Relaxed structures from a DFT study of C on In's site at the inversion domain boundary of the type IDB* on (10-10) in InN (P63mc)

They can include metastable forms and reference structures, such as a clean host or a free molecule. Learned potentials proposed many of the starting structures, and made any amorphous part.

A guest at one site (CIn143N144, charge +1), relaxed in r2SCAN:
288
Lattice="10.6427 0 0 0 11.4441 0 0 0 36.9844" pbc="T T T"
N 3.553 3.534 1.018
N 10.637 3.534 1.018
In -0.001 5.706 1.003
In 3.549 5.706 1.003
In 7.095 5.705 1.03
N 3.551 9.258 1
N 7.095 9.257 1.018
N 10.64 9.258 1
In 3.553 11.43 0.985
In 7.095 11.434 1.002
In 10.638 11.43 0.985
N 7.095 3.53 1.075
N 1.774 0.668 2.012
N 5.319 0.677 2.03
N 8.872 0.677 2.03
In 1.774 2.839 2.019
N 1.774 6.396 2.037
In 1.774 8.564 2.009
In 5.316 8.558 2.026
In 8.875 8.558 2.026
In 5.301 2.847 2.081
In 8.89 2.847 2.081
N 5.312 6.384 2.063
N 8.878 6.384 2.063
In 1.774 11.396 4.04
N 1.774 3.56 4.065
In 1.774 5.725 4.081
In 5.302 5.702 4.115
In 8.889 5.702 4.115
N 1.774 9.224 4.079
N 5.304 9.244 4.088
N 8.886 9.244 4.088
In 5.316 11.42 4.065
In 8.874 11.42 4.065
N 5.263 3.522 4.186
N 8.927 3.522 4.186
N 0.014 0.683 5.056
N 3.534 0.683 5.056
N 7.095 0.663 5.08
In 7.095 2.829 5.109
N 7.095 6.39 5.103
In 0.008 8.548 5.118
In 3.54 8.548 5.118
In 7.095 8.555 5.072
In 0.101 2.83 5.17
In 3.447 2.83 5.17
N 0.016 6.355 5.183
N 3.532 6.355 5.183
In 0.024 0.117 7.117
In 3.524 0.117 7.117
N 7.095 9.252 7.131
N 0.024 9.392 7.136
N 3.524 9.392 7.136
In 7.095 11.425 7.126
N 7.095 3.544 7.161
In 0.107 5.597 7.231
In 3.441 5.597 7.231
In 7.095 5.717 7.155
N 0.491 3.345 7.395
N 3.057 3.345 7.395
N 1.774 1.209 7.975
N 5.322 0.696 8.096
N 8.869 0.695 8.096
C 1.774 2.76 8.093
In 5.232 2.881 8.111
In 8.959 2.881 8.111
N 5.268 6.347 8.108
N 8.922 6.347 8.108
In 1.774 8.648 8.112
In 5.287 8.601 8.091
In 8.904 8.601 8.091
N 1.774 6.49 8.155
N 1.774 3.011 9.663
In 1.774 0.819 10.139
N 5.33 2.892 10.241
N 8.861 2.892 10.241
N 5.309 8.614 10.246
N 8.881 8.614 10.246
In 5.333 0.685 10.258
In 8.857 0.685 10.258
In 5.315 6.412 10.274
In 8.875 6.412 10.274
In 1.774 6.466 10.294
N 1.774 8.659 10.262
In 0.045 3.588 11.059
In 3.503 3.588 11.059
N 0.049 0.067 11.175
N 3.499 0.067 11.175
In 7.095 3.587 11.227
N 0.015 5.73 11.246
N 3.533 5.73 11.246
In 0.006 9.335 11.233
In 3.542 9.335 11.233
In 7.095 9.276 11.232
N 7.095 11.442 11.246
N 7.095 5.746 11.256
N 0.044 2.907 13.14
N 3.504 2.907 13.14
In 0.019 0.738 13.256
In 3.529 0.738 13.256
In 7.095 0.721 13.298
N 7.095 2.886 13.265
In 0.002 6.447 13.298
In 3.546 6.447 13.298
In 7.095 6.445 13.314
N 0.001 8.62 13.272
N 3.547 8.62 13.272
N 7.095 8.613 13.289
In 5.291 3.572 14.245
In 8.9 3.572 14.245
N 1.774 0.032 14.286
N 5.301 0.036 14.276
N 8.89 0.036 14.276
In 1.774 3.588 14.259
N 5.314 5.741 14.302
N 8.877 5.741 14.302
N 1.774 5.756 14.307
In 1.774 9.302 14.31
In 5.317 9.303 14.31
In 8.874 9.303 14.31
In 1.774 0.715 16.348
In 5.313 0.715 16.344
In 8.877 0.715 16.344
N 1.774 2.888 16.307
N 5.306 2.887 16.299
N 8.884 2.887 16.299
In 1.774 6.437 16.367
In 5.319 6.431 16.361
In 8.872 6.431 16.361
N 1.774 8.609 16.352
N 5.32 8.605 16.35
N 8.871 8.605 16.35
In 7.095 3.565 17.339
N 0.002 0.022 17.371
N 3.546 0.022 17.371
N 7.095 0.025 17.355
In 0.004 3.57 17.365
In 3.544 3.57 17.365
N 0.001 5.741 17.381
N 3.547 5.741 17.381
N 7.095 5.737 17.372
In 0 9.293 17.388
In 3.547 9.293 17.388
In 7.095 9.293 17.382
In 0.001 0.704 19.432
In 3.547 0.704 19.432
In 7.095 0.705 19.422
N 0.001 2.877 19.411
N 3.546 2.877 19.411
N 7.095 2.878 19.393
In 0 6.425 19.44
In 3.548 6.425 19.44
In 7.095 6.422 19.433
N 0 8.598 19.431
N 3.548 8.598 19.431
N 7.095 8.597 19.425
In 5.324 3.561 20.446
In 8.866 3.561 20.446
N 1.774 0.014 20.456
N 5.324 0.015 20.451
N 8.867 0.015 20.451
In 1.774 3.562 20.455
N 1.774 5.734 20.462
N 5.323 5.733 20.458
N 8.867 5.733 20.458
In 1.774 9.285 20.466
In 5.323 9.285 20.463
In 8.868 9.285 20.463
In 1.774 0.696 22.517
In 5.322 0.696 22.513
In 8.868 0.696 22.513
N 1.774 2.869 22.504
N 5.323 2.87 22.497
N 8.868 2.87 22.498
In 1.774 6.417 22.521
In 5.322 6.416 22.518
In 8.868 6.416 22.518
N 1.774 8.591 22.512
N 5.322 8.591 22.51
N 8.869 8.591 22.51
N 3.549 0.008 23.54
N 7.095 0.008 23.54
N 10.641 0.008 23.54
In 3.549 3.559 23.532
In 7.095 3.559 23.531
In 10.641 3.559 23.532
N -0.001 5.729 23.544
N 3.549 5.729 23.544
N 7.095 5.729 23.544
In -0.001 9.282 23.538
In 3.548 9.282 23.538
In 7.095 9.282 23.538
In 0 0.689 25.605
In 3.548 0.689 25.605
In 7.095 0.689 25.604
N 0 2.857 25.585
N 3.548 2.857 25.585
N 7.095 2.857 25.584
In 0 6.41 25.608
In 3.548 6.41 25.608
In 7.095 6.41 25.607
N 0 8.578 25.589
N 3.548 8.578 25.589
N 7.095 8.578 25.588
N 1.774 0.015 26.603
N 5.322 0.015 26.602
N 8.869 0.015 26.602
In 1.774 3.528 26.598
In 5.322 3.528 26.597
In 8.869 3.528 26.597
N 1.774 5.737 26.607
N 5.322 5.737 26.606
N 8.869 5.737 26.606
In 1.774 9.251 26.598
In 5.321 9.25 26.597
In 8.869 9.25 26.597
In 1.774 0.032 28.768
In 5.321 0.031 28.767
In 8.869 0.031 28.767
N 1.774 3.543 28.766
N 5.321 3.543 28.764
N 8.869 3.543 28.764
In 1.774 5.751 28.772
In 5.321 5.752 28.77
In 8.869 5.752 28.77
N 1.774 9.267 28.763
N 5.321 9.267 28.762
N 8.869 9.267 28.762
N 0 0.703 29.778
N 3.548 0.703 29.778
N 7.095 0.703 29.777
In -0.001 2.87 29.764
In 3.549 2.87 29.764
In 7.095 2.87 29.762
N -0.001 6.424 29.783
N 3.548 6.424 29.783
N 7.095 6.424 29.782
In 0 8.592 29.759
In 3.548 8.592 29.759
In 7.095 8.592 29.758
N 3.551 3.55 31.833
N 10.64 3.55 31.833
N 7.095 3.551 31.829
In 3.549 5.72 31.833
In 7.095 5.72 31.832
In 10.641 5.72 31.833
N 3.549 9.272 31.825
N 7.095 9.272 31.823
N 10.641 9.272 31.825
In 3.549 11.443 31.828
In 7.095 11.442 31.826
In 10.641 11.443 31.828
In 1.774 8.584 32.845
In 5.323 8.584 32.848
In 8.867 8.584 32.848
N 1.774 0.69 32.853
N 5.323 0.69 32.856
N 8.867 0.69 32.856
In 1.774 2.862 32.853
In 5.326 2.863 32.859
In 8.865 2.863 32.859
N 1.774 6.41 32.86
N 5.323 6.41 32.866
N 8.867 6.41 32.866
N 1.774 3.543 34.918
N 5.331 3.543 34.926
N 8.859 3.543 34.926
In 1.774 5.715 34.907
In 5.326 5.716 34.913
In 8.865 5.716 34.913
N 1.774 9.266 34.906
N 5.326 9.266 34.91
N 8.865 9.266 34.91
In 1.774 11.439 34.898
In 5.326 11.439 34.902
In 8.865 11.439 34.902
N 3.549 0.682 35.93
N 7.095 0.684 35.945
N 10.642 0.682 35.93
In 3.552 2.853 35.937
In 10.639 2.853 35.937
N 0 6.401 35.945
N 3.548 6.401 35.945
In -0.001 8.574 35.924
In 3.549 8.574 35.924
In 7.095 8.573 35.939
In 7.095 2.856 35.973
N 7.095 6.397 35.966

A guest at one site (CIn143N144, charge +1), relaxed in r2SCAN:
288
Lattice="10.6427 0 0 0 11.4441 0 0 0 36.9844" pbc="T T T"
In 7.095 0.007 0.996
N 0.05 3.543 1.031
N 3.497 3.543 1.031
N 7.095 3.571 0.992
In 0.035 5.741 1.008
In 3.513 5.741 1.008
In 7.095 5.738 0.98
N 3.553 9.298 1.007
N 7.095 9.28 0.994
N 10.637 9.298 1.007
In 0.032 0.004 1.127
In 3.516 0.004 1.127
N 5.326 0.734 2.006
N 8.865 0.734 2.006
In 5.318 2.898 1.999
In 8.872 2.898 1.999
N 5.313 6.403 2.008
N 8.878 6.403 2.008
N 1.774 6.55 2.03
In 5.325 8.571 1.999
In 8.866 8.571 1.999
In 1.774 2.786 2.099
In 1.774 8.734 2.056
N 1.774 0.525 2.553
C 1.774 0.017 4.027
In 5.242 0.012 4.008
In 8.949 0.012 4.008
N 1.774 3.658 4.04
In 1.774 5.795 4.044
N 5.322 9.308 4.037
N 8.868 9.308 4.037
N 1.774 9.867 4.037
N 5.273 3.536 4.07
N 8.917 3.536 4.07
In 5.289 5.74 4.062
In 8.902 5.74 4.062
N 0.479 0.528 4.772
N 3.069 0.528 4.772
N 7.095 0.694 4.998
In 0.089 2.778 4.995
In 3.459 2.778 4.995
In 7.095 2.871 5.037
N 7.095 6.418 5.038
N 0.023 6.562 5.032
N 3.524 6.562 5.032
In 7.095 8.591 5.048
In 0.05 8.748 5.017
In 3.498 8.748 5.017
In 0.099 0.013 6.999
In 3.449 0.013 6.999
N 0.016 3.565 7.014
N 3.532 3.565 7.014
In 7.095 0.017 7.064
N 7.095 3.581 7.074
In 7.095 5.744 7.105
In 0.007 5.754 7.06
In 3.541 5.754 7.061
N 0.02 9.311 7.089
N 3.528 9.311 7.088
N 7.095 9.299 7.086
N 5.261 0.701 7.954
N 8.929 0.701 7.954
In 5.304 2.912 8.04
In 8.887 2.912 8.04
N 1.774 0.739 8.071
In 1.774 2.94 8.086
N 1.774 6.387 8.085
N 5.308 6.415 8.069
N 8.883 6.414 8.069
In 1.774 8.594 8.099
In 5.312 8.626 8.075
In 8.879 8.626 8.075
In 1.774 0.679 10.237
In 5.3 0.655 10.17
In 8.891 0.655 10.17
N 1.774 2.886 10.234
N 5.315 2.857 10.194
N 8.875 2.857 10.194
In 5.319 6.392 10.24
In 8.872 6.392 10.24
N 1.774 8.577 10.246
N 5.318 8.598 10.228
N 8.873 8.598 10.228
In 1.774 6.37 10.257
N 7.095 0 11.162
In 3.558 3.541 11.23
In 7.095 3.531 11.198
In 10.632 3.541 11.23
N 3.555 5.705 11.244
N 7.095 5.7 11.224
N 10.636 5.705 11.244
In 0.002 9.265 11.236
In 3.546 9.266 11.236
In 7.095 9.274 11.219
N 3.55 11.433 11.216
N 10.64 11.433 11.216
In 7.095 0.687 13.25
In 3.552 0.686 13.284
In 10.638 0.686 13.284
N 3.551 2.854 13.278
N 7.095 2.855 13.256
N 10.64 2.854 13.278
In 3.55 6.409 13.303
In 7.095 6.407 13.286
In 10.641 6.409 13.302
N 0 8.579 13.286
N 3.548 8.579 13.286
N 7.095 8.58 13.269
In 1.774 3.54 14.31
In 5.328 3.54 14.307
In 8.863 3.54 14.307
N 1.774 5.714 14.313
N 5.326 5.714 14.31
N 8.864 5.714 14.31
In 1.774 9.265 14.317
In 5.326 9.264 14.312
In 8.865 9.264 14.312
N 1.774 11.439 14.298
N 5.332 11.438 14.29
N 8.859 11.438 14.29
In 1.774 0.682 16.361
In 5.326 0.681 16.355
In 8.865 0.681 16.355
N 1.774 2.854 16.358
N 5.324 2.854 16.355
N 8.867 2.854 16.355
In 1.774 6.404 16.371
In 5.323 6.404 16.369
In 8.867 6.404 16.369
N 1.774 8.576 16.364
N 5.323 8.577 16.36
N 8.868 8.577 16.36
In 3.549 3.541 17.391
In 7.095 3.542 17.394
In 10.641 3.541 17.391
N 3.549 5.714 17.392
N 7.095 5.715 17.395
N 10.641 5.715 17.392
In 3.549 9.265 17.395
In 7.095 9.265 17.396
In 10.641 9.265 17.395
N 3.551 11.439 17.384
N 7.095 11.438 17.387
N 10.64 11.439 17.384
In -0.001 0.682 19.443
In 3.549 0.682 19.443
In 7.095 0.682 19.445
N 0 2.855 19.441
N 3.548 2.855 19.441
N 7.095 2.855 19.443
In 0 6.404 19.448
In 3.548 6.404 19.448
In 7.095 6.404 19.45
N 0 8.578 19.444
N 3.548 8.578 19.444
N 7.095 8.578 19.445
In 1.774 3.544 20.473
In 5.321 3.545 20.474
In 8.869 3.545 20.474
N 1.774 5.717 20.476
N 5.321 5.717 20.477
N 8.869 5.717 20.477
In 1.774 9.268 20.475
In 5.322 9.267 20.476
In 8.869 9.268 20.476
N 1.774 11.441 20.473
N 5.321 11.44 20.475
N 8.869 11.44 20.475
In 1.774 0.685 22.53
In 5.322 0.685 22.531
In 8.869 0.685 22.531
N 1.774 2.858 22.527
N 5.322 2.858 22.527
N 8.869 2.858 22.527
In 1.774 6.407 22.531
In 5.322 6.407 22.531
In 8.869 6.407 22.531
N 1.774 8.581 22.529
N 5.322 8.581 22.529
N 8.869 8.581 22.529
N 0 0.001 23.562
N 3.548 0.001 23.562
N 7.095 0.001 23.563
In 0 3.552 23.55
In 3.548 3.552 23.55
In 7.095 3.553 23.55
N 0 5.722 23.561
N 3.548 5.722 23.561
N 7.095 5.723 23.561
In 0 9.275 23.552
In 3.548 9.275 23.552
In 7.095 9.275 23.552
In -0.001 0.688 25.622
In 3.549 0.688 25.622
In 7.095 0.688 25.622
N -0.001 2.855 25.607
N 3.549 2.855 25.607
N 7.095 2.855 25.607
In -0.001 6.411 25.619
In 3.549 6.411 25.619
In 7.095 6.411 25.619
N 3.549 8.579 25.609
N 7.095 8.579 25.61
N 10.642 8.579 25.609
N 1.774 0.019 26.624
N 5.322 0.02 26.63
N 8.868 0.02 26.63
In 1.774 3.53 26.609
In 5.322 3.53 26.611
In 8.868 3.53 26.611
N 1.774 5.738 26.617
N 5.322 5.738 26.62
N 8.869 5.738 26.62
In 1.774 9.254 26.611
In 5.322 9.255 26.615
In 8.868 9.255 26.615
In 1.774 0.036 28.786
In 5.325 0.036 28.793
In 8.866 0.036 28.793
N 1.774 3.55 28.778
N 5.324 3.549 28.781
N 8.866 3.549 28.781
In 1.774 5.759 28.777
In 5.323 5.759 28.78
In 8.867 5.759 28.78
N 1.774 9.273 28.78
N 5.323 9.273 28.784
N 8.867 9.273 28.784
N 0.001 0.709 29.804
N 3.547 0.709 29.804
N 7.095 0.707 29.822
In 0 2.876 29.77
In 3.548 2.876 29.77
In 7.095 2.876 29.78
N 0 6.432 29.788
N 3.548 6.432 29.788
N 7.095 6.433 29.796
In 0 8.599 29.771
In 3.548 8.599 29.771
In 7.095 8.601 29.779
N 0.001 3.56 31.837
N 3.547 3.56 31.837
In 0 5.73 31.833
In 3.548 5.73 31.833
In 7.095 5.73 31.842
N 0.001 9.284 31.837
N 3.547 9.284 31.837
N 7.095 9.287 31.848
In 0.002 0.008 31.852
In 3.545 0.008 31.852
In 7.095 0.012 31.876
N 7.095 3.557 31.851
N 1.774 0.698 32.897
N 5.308 0.699 32.907
N 8.882 0.699 32.907
In 1.774 2.872 32.856
In 5.315 2.872 32.864
In 8.875 2.872 32.864
N 1.774 6.424 32.861
N 5.318 6.424 32.867
N 8.872 6.424 32.867
In 1.774 8.596 32.855
In 5.318 8.599 32.86
In 8.873 8.599 32.86
In 1.774 0.006 34.944
N 1.774 3.559 34.914
N 5.308 3.554 34.929
N 8.883 3.554 34.929
In 1.774 5.731 34.901
In 5.315 5.729 34.909
In 8.876 5.729 34.909
N 1.774 9.281 34.917
N 5.31 9.288 34.922
N 8.88 9.288 34.922
In 5.294 0.014 34.958
In 8.897 0.014 34.958
N 7.095 0.699 35.947
In 7.095 2.869 35.923
N 0.006 6.417 35.947
N 3.542 6.417 35.947
N 7.095 6.426 35.925
In 0.007 8.591 35.939
In 3.541 8.591 35.939
In 7.095 8.596 35.917
In 0.015 2.87 35.951
In 3.532 2.87 35.951
N 0.039 0.694 36.051
N 3.509 0.694 36.051

A guest at one site (CIn143N144, charge +1), relaxed in r2SCAN:
288
Lattice="10.6427 0 0 0 11.4441 0 0 0 36.9844" pbc="T T T"
N 3.639 3.584 0.943
In 0.022 0.005 0.965
In 3.577 0.037 0.968
In 7.126 0.012 0.986
N 0.054 3.593 1.006
In 7.16 5.727 1.01
In 0.055 5.766 0.99
In 3.59 5.754 0.971
N 0.01 9.284 0.987
N 3.577 9.314 0.984
N 7.142 9.282 1
N 7.234 3.551 1.085
N 1.778 0.742 1.984
N 5.349 0.716 2.006
N 8.907 0.702 2.023
In 1.855 2.928 2
In 5.384 2.89 1.997
N 5.371 6.431 1.999
N 1.826 6.488 1.996
In 1.8 8.648 2.009
In 5.348 8.597 1.986
In 8.902 8.585 2.036
In 9.024 2.841 2.1
N 8.925 6.378 2.092
In 5.309 0.002 4.034
In 1.792 0.189 4.029
N 1.917 3.589 3.977
N 5.442 3.585 4.046
In 1.844 5.681 4.013
In 5.363 5.756 4.044
N 5.339 9.281 4.046
In 8.844 0.097 4.068
In 8.982 5.642 4.127
N 1.752 9.446 4.061
N 8.896 9.371 4.071
N 9.227 3.312 4.466
In 3.586 2.915 5.008
N 0.083 6.46 5.029
In 0.021 8.608 5.037
In 3.535 8.626 5.038
In 7.123 8.576 5.043
N 3.552 0.732 5.083
N 7.057 0.682 5.097
In 7.094 2.826 5.13
N 7.176 6.388 5.058
N 3.588 6.469 5.055
N 10.369 1.301 5.224
C 10.068 2.649 5.39
N 10.437 3.314 6.6
In 10.604 5.627 6.989
In 10.571 0.077 7.128
N 3.501 3.58 7.07
N 7.021 3.574 7.131
In 3.517 5.744 7.094
In 7.064 5.736 7.126
N 7.074 9.242 7.1
N 3.509 9.268 7.103
N 10.607 9.359 7.065
In 3.522 11.426 7.113
In 7.038 11.401 7.139
In 1.691 2.83 7.904
N 1.733 0.667 8.061
N 5.276 0.672 8.109
N 8.796 0.665 8.127
In 8.766 2.847 8.083
In 5.239 2.881 8.111
N 1.685 6.333 8.054
N 8.895 6.34 8.07
N 5.288 6.394 8.105
In 1.715 8.587 8.064
In 5.286 8.594 8.1
In 8.867 8.581 8.076
N 1.7 2.909 10.102
In 1.733 0.699 10.23
N 8.846 2.882 10.221
In 1.729 6.36 10.23
In 8.852 6.367 10.249
N 1.739 8.565 10.213
N 8.844 8.572 10.227
In 5.286 0.653 10.275
In 8.835 0.664 10.288
N 5.28 2.859 10.256
In 5.287 6.384 10.271
N 5.288 8.592 10.253
In 3.479 3.542 11.194
In 7.057 3.547 11.236
In 10.621 3.547 11.228
N 3.502 5.703 11.237
N 7.071 5.708 11.244
In 3.5 9.264 11.227
In 7.072 9.254 11.238
In 10.619 9.257 11.228
N 3.489 11.436 11.235
N 10.624 11.429 11.24
N 10.615 5.705 11.257
N 7.063 11.423 11.261
In 3.512 0.688 13.299
In 7.067 0.686 13.318
In 10.621 0.681 13.307
N 3.502 2.858 13.252
N 7.072 2.854 13.281
N 10.62 2.85 13.271
In 3.514 6.409 13.297
In 7.073 6.408 13.307
In 10.618 6.414 13.31
N 3.517 8.578 13.278
N 7.073 8.576 13.289
N 10.619 8.582 13.282
In 1.746 3.544 14.316
In 5.283 3.541 14.297
In 8.847 3.542 14.314
N 1.747 5.715 14.319
N 5.291 5.713 14.306
N 8.846 5.713 14.318
In 1.749 9.264 14.322
In 5.293 9.263 14.313
In 8.846 9.264 14.321
N 1.748 11.435 14.321
N 5.286 11.437 14.312
N 8.846 11.437 14.317
N 5.299 2.856 16.347
In 1.755 0.683 16.377
In 5.299 0.683 16.371
In 8.852 0.683 16.376
N 1.755 2.855 16.36
N 8.853 2.854 16.359
In 1.756 6.405 16.377
In 5.302 6.403 16.367
In 8.851 6.404 16.376
N 1.756 8.576 16.366
N 5.303 8.576 16.359
N 8.853 8.576 16.365
In 3.531 3.544 17.393
In 7.074 3.543 17.387
In 10.625 3.544 17.397
N 3.531 5.715 17.393
N 7.075 5.715 17.39
N 10.625 5.715 17.395
In 3.532 9.265 17.397
In 7.076 9.265 17.395
In 10.626 9.265 17.4
N 3.53 11.437 17.395
N 7.075 11.438 17.39
N 10.625 11.437 17.396
In 7.085 0.684 19.447
N 3.539 2.856 19.44
N 7.085 2.857 19.436
N 10.634 2.856 19.443
In 3.539 6.406 19.449
In 7.085 6.406 19.447
N 3.54 8.578 19.443
N 7.086 8.578 19.441
N 10.634 8.578 19.445
In 3.538 0.684 19.45
In 10.633 0.684 19.451
In 10.633 6.406 19.451
In 1.766 3.547 20.472
In 5.314 3.547 20.471
In 8.859 3.547 20.471
N 1.766 5.718 20.472
N 5.313 5.718 20.472
N 8.858 5.718 20.472
In 1.766 9.269 20.474
In 5.314 9.269 20.473
In 8.86 9.269 20.473
N 1.765 11.44 20.473
N 5.313 11.44 20.472
N 8.858 11.441 20.472
In 1.774 0.687 22.527
In 5.321 0.687 22.527
In 8.868 0.687 22.526
N 1.775 2.86 22.522
N 5.322 2.86 22.521
N 8.869 2.86 22.521
In 1.774 6.409 22.527
In 5.321 6.409 22.527
In 8.868 6.409 22.527
N 1.775 8.581 22.523
N 5.322 8.581 22.523
N 8.869 8.581 22.523
In 0.001 3.555 23.543
In 3.549 3.555 23.544
In 7.096 3.555 23.543
In 0.001 9.277 23.544
In 3.549 9.277 23.544
In 7.096 9.277 23.544
N 0 0.002 23.551
N 3.548 0.002 23.551
N 7.095 0.002 23.551
N 0 5.724 23.551
N 3.548 5.724 23.552
N 7.095 5.724 23.551
In 0.009 0.692 25.609
In 3.556 0.692 25.609
In 7.103 0.692 25.609
N 0.011 2.858 25.597
N 3.557 2.858 25.598
N 7.105 2.858 25.597
In 0.009 6.413 25.61
In 3.556 6.413 25.61
In 7.103 6.413 25.609
N 0.01 8.579 25.597
N 3.557 8.579 25.597
N 7.104 8.579 25.597
N 1.783 0.02 26.607
N 5.33 0.019 26.606
N 8.878 0.019 26.604
In 1.785 3.534 26.603
In 5.331 3.534 26.601
In 8.879 3.534 26.598
N 1.783 5.741 26.608
N 5.33 5.741 26.607
N 8.878 5.741 26.605
In 1.784 9.256 26.601
In 5.331 9.256 26.6
In 8.879 9.256 26.599
In 1.796 0.044 28.767
In 5.341 0.043 28.766
In 8.89 0.043 28.764
N 1.799 3.558 28.77
N 5.344 3.558 28.767
N 8.893 3.557 28.764
In 1.797 5.765 28.769
In 5.343 5.765 28.767
In 8.89 5.765 28.765
N 1.797 9.28 28.767
N 5.342 9.28 28.765
N 8.89 9.28 28.764
N 0.02 0.719 29.772
N 3.57 0.719 29.777
N 7.116 0.718 29.773
In 0.023 2.885 29.757
In 3.573 2.886 29.765
In 7.12 2.884 29.756
N 0.021 6.44 29.774
N 3.571 6.439 29.78
N 7.117 6.44 29.774
In 0.022 8.606 29.755
In 3.57 8.606 29.759
In 7.117 8.606 29.755
In 0.027 0.018 31.819
In 3.578 0.019 31.824
In 7.123 0.017 31.819
N 0.03 3.571 31.821
N 3.588 3.57 31.833
N 7.133 3.572 31.818
In 0.029 5.74 31.821
In 3.582 5.74 31.828
In 7.126 5.74 31.821
N 0.028 9.294 31.818
N 3.579 9.294 31.824
N 7.123 9.293 31.819
N 1.801 0.714 32.843
N 8.896 0.712 32.846
In 1.804 2.887 32.839
In 5.368 2.886 32.849
In 8.901 2.884 32.844
N 1.803 6.435 32.847
In 1.802 8.607 32.836
In 5.353 8.606 32.843
In 8.897 8.606 32.836
N 5.353 0.713 32.852
N 5.357 6.433 32.855
N 8.899 6.433 32.85
In 1.803 0.025 34.885
In 5.362 0.023 34.895
In 8.899 0.021 34.888
N 1.813 3.575 34.901
N 5.402 3.57 34.914
N 8.914 3.57 34.906
In 1.812 5.747 34.891
In 5.37 5.743 34.902
In 8.908 5.739 34.893
N 1.802 9.298 34.896
N 5.362 9.295 34.905
N 8.899 9.294 34.896
N 0.029 0.716 35.922
N 3.578 0.715 35.913
N 7.133 0.714 35.938
In 0.043 2.888 35.928
In 3.603 2.887 35.893
N 0.035 6.433 35.927
N 3.589 6.442 35.912
In 0.03 8.601 35.909
In 3.578 8.61 35.91
In 7.134 8.596 35.922
In 7.167 2.885 35.965
N 7.145 6.422 35.951
